Relaxed structures from a DFT study of the etch step *Ti + *OH + HBr(g) → *Ti-Br + H2O(g) (HBr turning OH into H2O, with its Br going to Ti; once the site has reacted with 1 HBr) on bare tetragonal SrTiO3(001), TiO2-ended

They can include metastable forms and reference structures, such as a clean host or a free molecule. Learned potentials proposed many of the starting structures, and made any amorphous part.

A slab (Br2O63Sr16Ti24), relaxed in r2SCAN+rVV10 with the first 40 atoms held:
105
Lattice="11.0046 0 0 0 11.0046 0 0 0 25" pbc="T T F"
O 1.37 1.44 6.02
O 4.11 1.43 6.01
O 6.87 1.44 6.02
O 9.62 1.43 6.01
O 1.38 4.19 6.01
O 4.13 4.18 6
O 6.88 4.19 6.01
O 9.64 4.18 6
O 1.37 6.94 6.02
O 4.11 6.93 6.01
O 6.87 6.94 6.02
O 9.62 6.93 6.01
O 1.38 9.69 6.01
O 4.13 9.68 6
O 6.88 9.69 6.01
O 9.64 9.68 6
Ti 2.75 2.67 6.09
Ti 8.25 2.67 6.09
Ti 5.5 5.42 6.09
Ti 11 5.42 6.09
Ti 2.75 8.17 6.09
Ti 8.25 8.17 6.09
Ti 5.5 10.92 6.09
Ti 11 10.92 6.09
Sr 0 2.71 7.84
Sr 5.5 2.71 7.84
Sr 2.74 5.46 7.84
Sr 8.24 5.46 7.84
Sr 0 8.21 7.84
Sr 5.5 8.21 7.84
Sr 2.74 10.96 7.84
Sr 8.24 10.96 7.84
O 5.49 0.02 7.94
O 10.99 0.02 7.94
O 2.76 2.79 7.94
O 8.26 2.79 7.94
O 5.49 5.52 7.94
O 10.99 5.52 7.94
O 2.76 8.29 7.94
O 8.26 8.29 7.94
O 1.495 1.31 9.804
O 6.967 6.797 9.789
O 6.974 1.312 9.858
O 4.234 1.483 9.912
O 9.719 1.49 9.891
Ti 2.697 2.7 9.908
Ti 8.233 2.695 9.884
O 1.309 4.063 9.91
O 6.804 4.065 9.906
O 9.556 4.228 9.922
Ti 5.474 5.478 9.886
Ti 10.957 5.465 9.888
O 1.472 6.806 9.865
O 4.219 6.979 9.899
O 9.721 6.978 9.886
Ti 2.699 8.223 9.874
Ti 8.204 8.21 9.889
O 1.312 9.548 9.882
O 6.806 9.561 9.87
O 4.056 9.734 9.933
Ti 5.46 10.981 9.887
O 4.059 4.226 10.001
O 9.553 9.713 10.024
Ti 10.978 10.985 10.01
O 5.575 0.003 11.834
O 0.165 0.139 11.834
O 8.249 2.72 11.85
O 0.016 5.552 11.837
O 8.084 8.088 11.84
O 2.729 8.242 11.847
Sr 8.224 0.017 11.913
O 2.638 2.614 11.908
Sr 10.959 2.728 11.947
Sr 5.508 2.753 11.885
Sr 8.233 5.468 11.897
Sr 2.708 5.561 11.887
O 5.598 5.603 11.858
Sr 10.981 8.245 11.863
Sr 5.428 8.301 11.875
Sr 2.712 10.988 11.907
O 9.589 9.562 13.408
Ti 5.414 0.022 13.678
O 9.724 1.293 13.738
O 4.185 1.381 13.667
Ti 8.161 2.749 13.703
Ti 2.851 2.961 13.736
O 1.447 4.14 13.686
O 4.198 4.145 13.731
O 6.928 4.09 13.749
O 9.696 4.105 13.746
Ti 10.909 5.521 13.683
Ti 5.497 5.636 13.687
Ti 8.128 8.233 13.675
Ti 2.622 8.293 13.693
O 1.367 9.664 13.729
O 4.149 9.651 13.733
O 6.94 1.351 13.805
O 1.418 6.902 13.799
O 4.172 6.879 13.757
O 9.661 6.863 13.759
O 6.908 9.578 13.772
O 6.918 6.821 13.936
Ti 10.711 10.792 14.056
Br 1.609 1.493 15.362
Br 10.162 10.163 16.355

A slab (Br2O63Sr16Ti24), relaxed in r2SCAN+rVV10 with the first 40 atoms held:
105
Lattice="11.0046 0 0 0 11.0046 0 0 0 25" pbc="T T F"
O 1.368 1.44 6.019
O 4.113 1.425 6.011
O 6.871 1.44 6.019
O 9.615 1.425 6.011
O 1.376 4.192 6.007
O 4.133 4.176 6
O 6.878 4.192 6.007
O 9.636 4.176 6
O 1.368 6.943 6.019
O 4.113 6.928 6.011
O 6.871 6.943 6.019
O 9.615 6.928 6.011
O 1.376 9.694 6.007
O 4.133 9.679 6
O 6.878 9.694 6.007
O 9.636 9.679 6
Ti 2.747 2.672 6.094
Ti 8.249 2.672 6.094
Ti 5.495 5.42 6.092
Ti 10.997 5.42 6.092
Ti 2.747 8.175 6.094
Ti 8.249 8.175 6.094
Ti 5.495 10.922 6.092
Ti 10.997 10.922 6.092
Sr -0.001 2.709 7.84
Sr 5.502 2.709 7.84
Sr 2.739 5.46 7.839
Sr 8.241 5.46 7.839
Sr -0.001 8.211 7.84
Sr 5.502 8.211 7.84
Sr 2.739 10.963 7.839
Sr 8.241 10.963 7.839
O 5.492 0.015 7.94
O 10.994 0.015 7.94
O 2.755 2.787 7.94
O 8.258 2.787 7.94
O 5.492 5.518 7.94
O 10.994 5.518 7.94
O 2.755 8.29 7.94
O 8.258 8.29 7.94
O 1.49 1.286 9.814
O 6.989 1.286 9.86
O 4.232 1.469 9.918
O 9.747 1.48 9.89
Ti 2.691 2.725 9.91
Ti 8.195 2.721 9.886
O 1.296 4.045 9.911
O 6.809 4.034 9.886
O 9.557 4.231 9.927
Ti 10.942 5.488 9.889
O 1.478 6.799 9.868
O 6.996 6.804 9.856
O 4.217 6.981 9.88
O 9.742 6.99 9.874
Ti 2.706 8.211 9.88
Ti 8.193 8.216 9.883
O 1.309 9.557 9.906
O 6.819 9.554 9.887
O 4.062 9.726 9.911
Ti 5.451 10.986 9.885
Ti 10.966 11 9.907
O 4.029 4.194 9.987
Ti 5.449 5.481 9.982
O 9.58 9.742 9.984
O 5.549 0.001 11.84
O 8.254 2.707 11.832
O 5.551 5.548 11.813
O 0.019 5.556 11.843
O 2.749 8.242 11.837
O 8.247 8.222 11.844
Sr 2.754 10.968 11.846
Sr 8.187 0.005 11.905
O 0.149 0.134 11.9
O 2.591 2.578 11.909
Sr 5.496 2.787 11.904
Sr 10.934 2.791 11.884
Sr 8.176 5.483 11.929
Sr 2.743 5.554 11.926
Sr 5.451 8.231 11.923
Sr 10.971 8.236 11.887
O 4.147 4.128 13.606
Ti 5.406 0.015 13.682
O 4.139 1.366 13.708
O 9.698 1.355 13.729
Ti 8.143 2.759 13.689
Ti 2.838 2.934 13.723
O 1.417 4.108 13.722
O 6.918 4.096 13.686
O 9.672 4.13 13.731
Ti 10.904 5.51 13.686
O 4.165 6.869 13.718
O 6.901 6.865 13.747
Ti 8.153 8.245 13.675
Ti 2.648 8.275 13.687
O 4.179 9.629 13.748
O 9.655 9.605 13.717
O 1.424 9.662 13.708
Ti 10.841 10.932 13.731
O 6.919 1.362 13.793
O 1.418 6.904 13.793
O 9.658 6.874 13.785
O 6.932 9.601 13.77
Ti 5.474 5.63 13.975
Br 1.43 1.348 15.345
Br 5.458 5.386 16.374
